Relaxed structures from a DFT study of these cases:
- an O vacancy near the interface of amorphous HfO2 on amorphous InGa3Zn2O8
- an O vacancy with added 2 H near the interface of amorphous HfO2 on amorphous InGa3Zn2O8

They can include metastable forms and reference structures, such as a clean host or a free molecule. Learned potentials proposed many of the starting structures, and made any amorphous part.

A periodic cell (Ga30H2Hf40In10O159Zn20, charge +2), relaxed in r2SCAN:
261
Lattice="11 0 0 0 11 0 0 0 25.96" pbc="T T T"
O 6.252 8.342 0.085
H 8.339 1.584 0.225
Ga 0.87 4.845 0.155
O 0.637 1.342 0.423
O 4.429 5.809 0.619
Ga 1.792 9.34 0.554
O 4.273 10.981 0.623
Zn 4.674 1.891 0.836
O 0.382 8.152 0.891
O 3.44 8.472 0.859
O 10.28 5.843 0.972
H 6.759 3.057 1.096
In 9.836 2.46 1.203
O 7.775 10.089 1.212
O 1.83 5.474 1.66
Zn 7.402 0.855 1.808
O 7.126 5.689 1.77
Zn 6.994 7.789 1.806
In 9.799 9.731 1.8
O 6.334 2.615 1.85
Ga 4.526 9.756 2.03
O 1.124 10.37 1.971
Ga 1.451 1.277 2.156
O 3.207 2.028 2.168
Ga 0.563 6.767 2.262
O 8.886 7.752 2.316
In 3.545 6.701 2.359
O 0.622 3.02 2.455
Ga 8.923 5.637 2.502
O 9.401 0.827 2.553
O 8.909 3.737 2.591
Zn 2.65 3.832 2.703
O 5.24 8.068 2.841
Zn 6.059 4.421 2.872
O 5.829 0.128 2.953
O 1.827 7.825 3.075
O 4.253 4.873 3.406
O 3.447 10.135 3.487
O 10.617 5.847 3.569
Zn 4.084 0.984 3.696
Ga 1.623 9.601 3.707
Ga 0.195 4.12 3.92
O 10.337 9.528 3.922
O 1.24 0.743 4.088
Zn 8.283 2.851 4.174
O 8.203 6.026 4.283
In 9.035 7.931 4.499
Ga 6.764 10.676 4.455
In 10.181 0.59 4.553
O 1.91 4.265 4.589
Ga 5.412 7.912 4.711
O 7.091 8.907 4.677
O 6.605 3.67 4.765
O 3.492 6.901 4.89
O 8.105 0.957 5.002
O 10.147 3.029 5.032
O 3.737 2.01 5.216
Ga 3.466 5.063 5.186
Ga 7.218 5.227 5.562
O 1.636 9.274 5.559
O 5.915 6.467 5.701
O 5.883 0.256 5.953
In 1.978 1.267 6.02
Zn 5.132 2.904 6.116
Ga 2.778 8.007 6.152
O 4.588 8.694 6.349
O 9.748 7.89 6.449
O 10.892 0.299 6.562
Zn 0.077 9.252 6.722
Ga 7.468 1.006 6.843
Ga 10.459 3.397 6.84
O 4.164 4.52 6.812
Ga 4.769 10.377 7.113
O 7.969 5.143 7.236
O 1.104 2.688 7.267
O 10.552 5.15 7.304
O 3.058 0.009 7.376
Zn 5.674 7.233 7.417
O 6.389 2.361 7.483
O 9.149 2.28 7.597
Ga 9.136 6.607 7.624
O 2.026 7.452 7.724
O 8.401 10.684 7.763
Ga 9.994 0.582 8.229
O 7.434 7.616 8.214
Zn 0.926 5.888 8.326
O 5.876 10.465 8.551
In 7.737 3.589 8.682
O 0.403 9.83 8.662
Ga 4.233 4.654 8.767
O 4.56 6.642 8.866
Ga 7.479 9.389 8.854
Ga 2.226 10.333 8.897
Zn 1.784 2.663 9.001
Zn 5.471 1.563 9.143
O 3.797 2.85 9.1
O 10.218 6.906 9.214
Ga 2.878 7.388 9.454
O 3.518 9.18 9.53
O 6.035 4.608 9.559
O 2.392 5.458 9.588
O 1.954 0.781 9.942
O 9.928 0.991 10.05
O 7.186 2.025 10.044
Ga 10.736 8.701 10.034
O 8.954 9.323 10.132
In 6.33 6.622 10.191
O 8.873 4.16 10.438
O 6.423 8.825 10.447
O 1.376 7.858 10.586
O 4.843 0.702 10.738
O 1.147 3.138 10.736
Ga 9.562 5.875 10.684
Ga 4.879 9.885 10.696
Ga 8.309 0.911 10.997
Zn 0.522 0.456 11.156
In 3.325 1.991 11.192
O 8.149 6.857 11.176
Ga 1.859 4.795 11.412
Zn 7.219 3.457 11.539
O 3.565 4.019 11.648
O 10.99 5.32 11.666
Ga 7.947 8.8 11.683
O 5.067 6.691 11.847
O 0.102 9.608 11.84
In 10.272 3.134 11.997
O 7.667 10.67 12.19
O 4.526 9.37 12.396
O 8.343 2.092 12.474
Ga 4.735 5.066 12.511
Ga 1.155 8.042 12.484
O 10.976 1.293 12.819
O 2.118 6.323 12.802
O 2.8 0.925 12.898
O 6.241 4.132 12.96
Zn 5.692 8.044 13.194
O 1.298 3.728 13.3
O 10.59 7.411 13.368
O 7.591 8.236 13.371
Zn 10.365 10.398 13.452
Zn 3.451 10.216 13.633
O 9.71 4.192 13.782
Hf 0.245 5.524 13.845
O 2.111 8.619 14.048
Hf 7.403 0.799 14.067
Hf 1.571 1.95 14.078
O 4.287 5.239 14.351
Zn 8.926 7.458 14.519
O 5.724 2.022 14.677
Hf 3.174 6.921 14.697
O 8.91 10.672 14.712
Hf 5.719 4.011 15.026
O 4.911 7.94 14.963
O 0.51 10.77 15.035
O 8.465 2.137 15.31
O 1.651 5.667 15.345
O 6.11 10.613 15.259
O 3.046 2.463 15.462
O 3.285 10.583 15.523
O 7.303 5.066 15.58
O 10.054 5.964 15.58
O 0.42 2.167 15.743
Hf 9.108 4.097 15.771
Hf 9.932 0.845 16.082
Hf 4.589 0.992 16.081
O 7.941 7.898 16.134
Hf 1.553 9.46 16.137
Hf 6.157 8.858 16.41
O 2.69 7.669 16.59
O 10.979 8.113 16.687
O 5.388 3.937 17.017
O 10.939 4.119 17.008
Hf 0.665 6.211 17.047
Hf 1.822 2.998 17.116
O 5.469 7.168 17.535
O 10.092 10.385 17.487
O 5.912 1.193 17.601
O 8.431 4.264 17.696
Hf 9.119 8.498 17.715
Hf 6.833 5.607 17.788
O 9.499 1.828 17.861
O 3.463 1.865 17.859
O 4.929 9.69 17.934
O 7.474 9.7 17.894
O 2.11 10.114 17.884
O 2.163 4.823 17.992
Hf 3.681 8.059 18.412
O 1.016 1.831 18.562
O 8.225 6.844 18.657
Hf 5.236 2.832 18.777
Hf 10.056 3.643 18.853
O 10.744 5.763 18.877
O 1.646 7.51 18.965
Hf 10.012 0.411 19.239
Hf 6.359 10.918 19.191
Hf 2.61 0.519 19.288
O 6.082 4.727 19.421
O 10.119 8.444 19.529
O 3.826 6.435 19.646
O 6.872 2.073 19.777
Hf 1.758 5.61 19.889
O 4.563 0.935 19.985
O 3.215 9.408 20.08
O 8.312 10.793 20.122
O 8.851 4.542 20.226
O 0.719 10.788 20.163
O 0.685 3.911 20.338
O 9.792 2.092 20.44
O 4.115 3.449 20.389
Hf 9.446 6.52 20.405
Hf 0.969 8.77 20.463
O 6.096 9.742 20.933
O 2.283 1.6 21.146
Hf 7.609 3.283 21.183
Hf 4.702 5.317 21.156
O 0.381 6.811 21.241
O 8.021 7.683 21.298
Hf 0.478 2.308 21.528
O 2.626 5.598 21.717
Hf 4.333 9.047 21.84
Hf 8.043 9.624 21.797
Hf 4.118 2.012 21.946
O 10.173 9.481 21.942
O 6.607 4.882 21.958
O 5.256 7.174 22.003
O 2.239 8.46 22.151
O 6.171 2.158 22.455
O 9.117 5.705 22.464
O 4.223 10.98 22.528
O 8.651 2.818 22.889
O 4.19 3.959 22.87
Hf 7.218 6.622 22.91
Hf 1.582 6.768 23.032
O 0.403 3.471 23.146
O 0.355 0.929 23.25
O 7.163 8.636 23.486
O 8.568 10.815 23.536
Hf 10.597 10.134 23.723
Hf 9.585 4.37 23.889
O 3.097 1.7 24.011
O 0.294 8.196 23.977
O 4.274 8.953 23.992
Hf 7.041 2.15 24.215
O 3.075 6.365 24.332
O 5.784 5.938 24.432
O 0.288 5.783 24.514
Hf 3.833 10.85 24.54
Hf 1.215 2.173 24.658
O 6.178 0.356 24.786
Hf 4.105 4.489 24.754
O 8.447 6.454 24.766
O 1.881 10.283 24.95
O 7.946 3.822 25.059
Hf 7.435 9.816 25.124
O 5.394 2.97 25.298
Hf 4.603 7.432 25.289
Hf 10.144 7.318 25.38
O 9.518 9.352 25.438
O 2.311 3.805 25.456
O 10.636 3.505 25.552
Zn 7.085 5.385 25.84

A periodic cell (Ga30H2Hf40In10O159Zn20, charge +1, net moment 1 μB), relaxed in r2SCAN:
261
Lattice="11 0 0 0 11 0 0 0 25.96" pbc="T T T"
H 8.365 1.571 0.144
O 6.271 8.326 0.066
Ga 0.866 4.841 0.159
O 0.645 1.345 0.409
O 4.426 5.802 0.604
Ga 1.797 9.338 0.55
O 4.274 10.977 0.614
Zn 4.679 1.887 0.841
O 3.446 8.47 0.848
O 0.397 8.138 0.873
O 10.28 5.839 0.961
H 6.776 3.052 1.093
In 9.83 2.452 1.19
O 7.768 10.1 1.192
O 1.832 5.474 1.652
O 6.344 2.6 1.838
O 7.121 5.69 1.765
Zn 6.991 7.791 1.81
In 9.796 9.733 1.795
Zn 7.399 0.844 1.85
Ga 4.524 9.76 2.037
O 1.121 10.37 1.954
Ga 1.45 1.277 2.153
O 3.207 2.027 2.16
Ga 0.566 6.767 2.257
O 8.887 7.754 2.299
O 0.618 3.024 2.44
In 3.547 6.698 2.363
O 9.391 0.824 2.536
Ga 8.921 5.634 2.498
O 8.898 3.734 2.571
Zn 2.656 3.828 2.706
O 5.238 8.067 2.831
Zn 6.066 4.415 2.878
O 5.817 0.118 2.961
O 1.828 7.828 3.066
O 4.256 4.875 3.4
O 3.432 10.136 3.48
O 10.616 5.845 3.557
Zn 4.074 0.981 3.703
Ga 1.605 9.602 3.707
Ga 0.199 4.119 3.916
O 10.356 9.522 3.907
O 1.238 0.745 4.077
Zn 8.287 2.854 4.171
O 8.201 6.028 4.274
In 9.037 7.934 4.497
Ga 6.761 10.673 4.468
In 10.179 0.586 4.553
O 1.914 4.27 4.579
Ga 5.409 7.91 4.711
O 7.088 8.899 4.67
O 6.603 3.671 4.758
O 3.489 6.902 4.888
O 8.104 0.96 4.999
O 10.145 3.039 5.028
O 3.735 2.018 5.214
Ga 3.471 5.064 5.189
Ga 7.221 5.227 5.559
O 1.633 9.272 5.56
O 5.911 6.462 5.701
O 5.89 0.254 5.971
In 1.974 1.271 6.023
Zn 5.135 2.905 6.114
Ga 2.777 8.009 6.156
O 4.588 8.694 6.354
O 9.743 7.901 6.453
O 10.893 0.305 6.569
Zn 0.074 9.261 6.727
Ga 7.482 1.024 6.843
Ga 10.457 3.405 6.838
O 4.161 4.519 6.82
Ga 4.768 10.377 7.123
O 7.959 5.151 7.241
O 1.108 2.71 7.266
O 10.545 5.162 7.299
O 3.057 0.013 7.385
Zn 5.674 7.235 7.417
O 6.384 2.365 7.492
O 9.149 2.285 7.601
Ga 9.135 6.611 7.625
O 2.028 7.454 7.734
O 8.394 10.697 7.786
Ga 9.997 0.588 8.242
O 7.429 7.618 8.23
Zn 0.93 5.887 8.316
O 5.857 10.453 8.581
In 7.736 3.596 8.682
O 0.398 9.836 8.674
Ga 4.235 4.651 8.771
O 4.562 6.638 8.873
Ga 7.477 9.394 8.865
Ga 2.223 10.335 8.9
Zn 1.775 2.659 9.004
Zn 5.471 1.556 9.143
O 3.793 2.849 9.114
O 10.218 6.909 9.221
Ga 2.878 7.389 9.461
O 3.511 9.181 9.546
O 6.035 4.601 9.591
O 2.387 5.461 9.597
O 1.957 0.781 9.957
O 7.186 2.025 10.046
Ga 10.734 8.698 10.036
O 9.926 1.003 10.071
O 8.956 9.326 10.148
In 6.336 6.626 10.19
O 8.876 4.158 10.451
O 6.427 8.825 10.467
O 1.374 7.86 10.599
O 1.139 3.139 10.744
Ga 9.563 5.876 10.683
Ga 4.883 9.892 10.69
O 4.86 0.711 10.761
Ga 8.3 0.908 11.003
Zn 0.52 0.459 11.166
In 3.331 1.993 11.189
O 8.151 6.854 11.195
Ga 1.854 4.799 11.405
Zn 7.199 3.457 11.527
O 3.557 4.021 11.663
O 10.991 5.327 11.675
Ga 7.949 8.795 11.693
O 5.07 6.694 11.853
O 0.104 9.616 11.855
In 10.26 3.131 11.986
O 7.67 10.669 12.205
O 4.52 9.376 12.395
O 8.325 2.092 12.484
Ga 4.735 5.069 12.508
Ga 1.153 8.051 12.49
O 10.977 1.303 12.838
O 2.117 6.334 12.813
O 2.806 0.938 12.907
O 6.237 4.13 12.967
Zn 5.686 8.053 13.191
O 1.306 3.743 13.31
O 10.592 7.419 13.384
O 7.585 8.241 13.385
Zn 10.354 10.4 13.456
Zn 3.449 10.225 13.631
O 9.715 4.188 13.784
Hf 0.244 5.527 13.844
Hf 7.404 0.805 14.064
Hf 1.577 1.97 14.074
O 2.111 8.626 14.059
O 4.283 5.241 14.352
Zn 8.927 7.465 14.521
O 5.725 2.021 14.68
Hf 3.171 6.92 14.695
O 8.9 10.672 14.722
Hf 5.709 4.009 15.024
O 4.908 7.942 14.966
O 0.489 10.746 15.048
O 8.471 2.139 15.314
O 1.648 5.67 15.346
O 6.103 10.613 15.263
O 3.057 2.477 15.467
O 3.277 10.593 15.524
O 7.295 5.067 15.579
O 10.051 5.965 15.584
O 0.44 2.145 15.753
Hf 9.101 4.101 15.765
Hf 9.933 0.841 16.084
Hf 4.59 0.992 16.083
O 7.939 7.894 16.139
Hf 1.556 9.455 16.135
Hf 6.154 8.858 16.407
O 2.688 7.664 16.594
O 10.977 8.112 16.694
O 5.387 3.934 17.018
O 10.937 4.111 17.002
Hf 0.662 6.209 17.044
Hf 1.825 2.992 17.12
O 5.466 7.168 17.537
O 10.08 10.384 17.495
O 5.916 1.193 17.602
O 8.428 4.263 17.693
Hf 9.116 8.495 17.719
Hf 6.829 5.607 17.784
O 9.501 1.827 17.865
O 3.464 1.86 17.863
O 4.926 9.691 17.93
O 7.469 9.695 17.897
O 2.11 10.11 17.886
O 2.16 4.82 17.991
Hf 3.679 8.059 18.412
O 1.017 1.824 18.568
O 8.222 6.84 18.657
Hf 5.239 2.831 18.779
Hf 10.054 3.641 18.849
O 10.741 5.76 18.872
O 1.644 7.509 18.967
Hf 10.017 0.412 19.242
Hf 6.361 10.917 19.191
Hf 2.615 0.513 19.291
O 6.074 4.732 19.415
O 10.117 8.439 19.529
O 3.822 6.433 19.645
O 6.876 2.074 19.777
Hf 1.757 5.61 19.887
O 4.569 0.931 19.984
O 3.218 9.408 20.08
O 8.315 10.793 20.12
O 8.846 4.536 20.22
O 0.723 10.786 20.166
O 0.685 3.909 20.33
O 9.791 2.092 20.445
O 4.119 3.444 20.389
Hf 9.445 6.512 20.405
Hf 0.966 8.767 20.467
O 6.1 9.738 20.929
O 2.289 1.601 21.143
Hf 7.617 3.273 21.192
Hf 4.704 5.312 21.155
O 0.382 6.804 21.238
O 8.023 7.677 21.292
Hf 0.483 2.308 21.524
O 2.625 5.589 21.713
Hf 4.336 9.043 21.839
Hf 8.05 9.617 21.793
O 10.184 9.474 21.936
Hf 4.125 2.01 21.951
O 6.611 4.877 21.951
O 5.259 7.17 21.994
O 2.243 8.452 22.145
O 6.178 2.153 22.455
O 9.119 5.699 22.452
O 4.224 10.977 22.523
O 8.656 2.815 22.896
O 4.197 3.96 22.868
Hf 7.22 6.618 22.908
Hf 1.584 6.76 23.032
O 0.404 3.474 23.136
O 0.357 0.928 23.242
O 7.167 8.632 23.476
O 8.576 10.803 23.521
Hf 10.605 10.13 23.721
Hf 9.584 4.376 23.892
O 3.1 1.698 24.002
O 0.297 8.191 23.967
O 4.28 8.95 23.986
Hf 7.045 2.152 24.227
O 3.083 6.368 24.319
O 5.788 5.938 24.422
O 0.289 5.78 24.507
Hf 3.832 10.847 24.537
Hf 1.217 2.177 24.651
O 6.175 0.351 24.768
Hf 4.109 4.491 24.757
O 8.455 6.444 24.751
O 1.881 10.274 24.936
O 7.941 3.834 25.053
Hf 7.436 9.82 25.118
O 5.393 2.968 25.294
Hf 4.606 7.434 25.292
O 2.309 3.81 25.442
Hf 10.148 7.317 25.377
O 9.521 9.348 25.425
O 10.636 3.502 25.541
Zn 7.084 5.395 25.839

A periodic cell (Ga30H2Hf40In10O159Zn20, charge +3, net moment 1 μB), relaxed in r2SCAN:
261
Lattice="11 0 0 0 11 0 0 0 25.96" pbc="T T T"
O 5.941 8.559 0.377
O 0.92 1.433 0.485
Ga 1.682 9.323 0.491
O 4.114 10.822 0.642
O 4.488 5.571 0.709
O 0.244 8.158 0.688
O 9.738 6.116 0.925
O 3.22 8.296 0.919
O 7.632 10.662 0.986
Zn 7.834 1.65 1.182
In 10.289 2.765 1.304
O 1.673 5.655 1.423
Zn 4.948 1.341 1.485
H 6.904 10.533 1.64
O 7.068 5.746 1.796
In 9.777 9.893 1.756
O 1.054 10.313 1.941
O 6.283 2.591 2.009
Ga 0.281 6.743 2.016
Zn 6.815 7.702 1.978
Ga 4.381 9.515 2.024
Zn 5.558 4.509 2.091
Ga 1.555 1.171 2.242
O 9.564 0.954 2.328
O 8.587 8.27 2.384
O 3.316 1.732 2.471
O 8.838 3.594 2.585
Ga 8.787 5.449 2.577
In 3.198 6.593 2.58
O 0.879 2.999 2.671
O 5.714 10.79 2.842
O 5.042 7.849 2.886
O 1.432 7.736 3.105
O 10.526 5.701 3.395
O 4.176 4.845 3.49
O 3.296 9.841 3.535
Zn 2.944 3.265 3.574
Zn 7.5 2.72 3.682
Ga 1.36 9.511 3.752
Ga 0.321 4.172 4.029
O 10.277 9.671 3.962
O 1.209 0.642 4.121
Zn 3.92 0.553 4.056
O 8.126 6.086 4.271
Ga 6.678 10.594 4.387
In 10.095 0.828 4.454
In 8.925 8.044 4.471
Ga 5.247 7.863 4.745
O 7.959 0.939 4.822
O 6.914 8.839 4.78
O 1.936 4.421 4.871
O 3.341 6.989 4.882
O 10.291 2.988 5.032
O 6.499 3.553 5.037
O 3.539 2.01 5.226
Ga 3.584 5.217 5.351
Ga 7.131 5.186 5.5
O 1.518 9.298 5.63
O 5.697 6.332 5.681
O 5.711 0.274 5.823
In 1.788 1.17 6.113
Zn 4.984 2.869 6.188
Ga 2.668 8.062 6.219
O 9.653 7.892 6.409
O 4.505 8.655 6.412
O 10.736 0.324 6.522
Ga 7.404 1.09 6.7
Zn 10.902 9.313 6.702
Ga 10.401 3.397 6.818
O 4.1 4.492 6.951
Ga 4.728 10.362 7.1
O 7.866 5.192 7.213
O 10.485 5.139 7.318
O 0.962 2.59 7.392
Zn 5.643 7.17 7.415
O 3.015 10.997 7.392
O 6.266 2.284 7.525
O 9.006 2.308 7.498
Ga 9.084 6.599 7.593
O 8.284 10.732 7.681
O 2.007 7.379 7.763
Ga 9.863 0.655 8.175
O 7.371 7.63 8.212
Zn 0.887 5.85 8.332
O 5.802 10.442 8.545
In 7.649 3.607 8.631
O 0.382 9.822 8.637
Ga 7.43 9.417 8.814
Ga 4.195 4.645 8.88
O 4.543 6.624 8.915
Ga 2.184 10.316 8.917
Zn 1.761 2.655 9.057
Zn 5.455 1.496 9.169
O 3.766 2.833 9.177
O 10.18 6.92 9.187
Ga 2.846 7.366 9.483
O 3.475 9.159 9.541
O 2.356 5.443 9.641
O 6.02 4.603 9.658
O 1.954 0.756 9.987
O 9.883 1.029 9.996
O 7.159 2.053 10.041
Ga 10.699 8.704 9.995
O 8.924 9.36 10.079
In 6.33 6.655 10.199
O 8.853 4.185 10.391
O 6.409 8.857 10.459
O 1.324 7.862 10.6
Ga 9.547 5.89 10.661
Ga 4.834 9.866 10.688
O 4.858 0.68 10.796
O 1.117 3.131 10.785
Ga 8.29 0.964 10.989
Zn 0.452 0.48 11.116
In 3.33 1.977 11.214
O 8.155 6.897 11.183
Zn 7.177 3.522 11.471
Ga 1.841 4.777 11.454
O 3.565 4.014 11.693
O 10.953 5.333 11.694
Ga 7.946 8.849 11.657
O 0.057 9.629 11.85
O 5.061 6.688 11.86
In 10.227 3.189 12.009
O 7.721 10.715 12.204
O 4.446 9.323 12.376
O 8.314 2.158 12.471
Ga 4.746 5.064 12.528
Ga 1.129 8.075 12.484
O 10.945 1.328 12.799
O 2.112 6.351 12.822
O 2.8 0.957 12.94
O 6.305 4.204 12.978
Zn 5.683 8.061 13.158
O 1.301 3.765 13.309
O 10.59 7.425 13.406
O 7.57 8.296 13.354
Zn 10.363 10.457 13.451
Zn 3.446 10.243 13.611
O 9.722 4.219 13.858
Hf 0.26 5.544 13.875
Hf 7.429 0.866 14.06
Hf 1.522 1.969 14.07
O 2.087 8.644 14.069
O 4.345 5.254 14.388
Zn 8.93 7.5 14.449
O 5.731 2.091 14.687
Hf 3.196 6.933 14.673
O 8.936 10.737 14.733
Hf 5.842 4.075 15.014
O 4.933 7.961 14.953
O 0.564 10.896 15.049
O 6.122 10.663 15.206
O 8.447 2.193 15.353
O 1.71 5.66 15.357
O 2.995 2.426 15.48
O 3.335 10.575 15.517
O 0.332 2.33 15.711
O 7.421 5.104 15.659
O 10.149 5.969 15.656
Hf 9.23 4.103 15.862
Hf 9.946 0.925 16.09
Hf 4.601 1.025 16.056
O 8.002 7.946 16.079
Hf 1.601 9.514 16.099
Hf 6.198 8.907 16.326
O 2.721 7.679 16.583
O 0.043 8.172 16.663
O 5.48 4.057 17.047
Hf 0.773 6.273 17.047
Hf 1.854 3.036 17.121
O 0.025 4.163 17.129
O 5.553 7.227 17.533
O 10.165 10.464 17.485
O 5.962 1.264 17.55
Hf 9.184 8.6 17.607
O 8.527 4.373 17.831
Hf 6.877 5.646 17.77
O 7.54 9.793 17.776
O 3.527 1.911 17.855
O 9.561 1.915 17.895
O 4.979 9.747 17.851
O 2.171 10.094 17.89
O 2.269 4.851 18.004
Hf 3.762 8.093 18.377
O 1.08 1.806 18.542
O 8.296 6.973 18.618
Hf 5.32 2.883 18.754
Hf 10.132 3.719 18.941
O 10.858 5.819 18.898
O 1.73 7.527 18.962
Hf 6.424 10.953 19.094
Hf 2.698 0.531 19.239
Hf 10.089 0.475 19.242
O 6.209 4.785 19.487
O 10.204 8.562 19.476
O 3.913 6.458 19.645
O 6.992 2.211 19.706
O 4.667 0.949 19.95
Hf 1.867 5.63 19.892
O 3.307 9.414 20.054
O 8.344 10.854 20.061
Hf 9.534 6.715 20.226
O 0.802 10.832 20.167
O 0.824 3.911 20.326
O 4.184 3.458 20.365
Hf 1.1 8.829 20.417
O 9.869 2.149 20.493
O 9.068 4.706 20.5
O 6.149 9.657 20.725
O 2.394 1.563 21.119
Hf 4.805 5.306 21.135
Hf 7.68 3.394 21.176
O 0.417 6.884 21.257
Hf 0.613 2.3 21.523
O 8.225 7.664 21.464
Hf 8.056 9.681 21.72
O 2.716 5.659 21.752
Hf 4.449 9.021 21.811
Hf 4.218 1.945 21.896
O 6.736 4.966 22.034
O 5.294 7.13 22.005
O 10.138 9.672 21.952
O 2.315 8.523 22.117
O 6.308 1.959 22.227
O 4.333 10.886 22.5
O 4.376 3.904 22.824
O 8.652 2.925 23
Hf 7.146 6.783 23.006
Hf 1.63 6.864 22.993
O 0.63 3.502 23.108
O 6.838 8.872 23.228
O 0.396 1.018 23.289
O 9.083 5.987 23.475
O 8.429 10.934 23.506
Hf 10.648 10.212 23.755
O 3.284 1.618 23.938
Hf 7.18 1.619 23.903
O 0.26 8.269 23.879
Hf 9.883 4.255 23.987
O 4.201 8.771 24.052
O 0.383 5.855 24.492
O 5.842 5.993 24.538
O 2.944 6.261 24.549
Hf 3.897 10.741 24.533
O 6.03 0.127 24.683
Hf 1.454 2.157 24.695
Hf 4.589 4.267 24.726
O 1.816 10.295 24.89
O 6.054 2.957 25.002
O 7.952 7.502 25.033
Hf 7.353 9.544 25.102
Hf 9.996 7.327 25.184
H 7.525 3.625 25.348
O 2.742 3.675 25.363
O 9.48 9.553 25.415
O 8.368 4.124 25.476
Hf 4.46 7.338 25.476
O 0.055 3.63 25.557
Ga 1.663 5.128 25.665
Zn 7.424 5.788 25.888
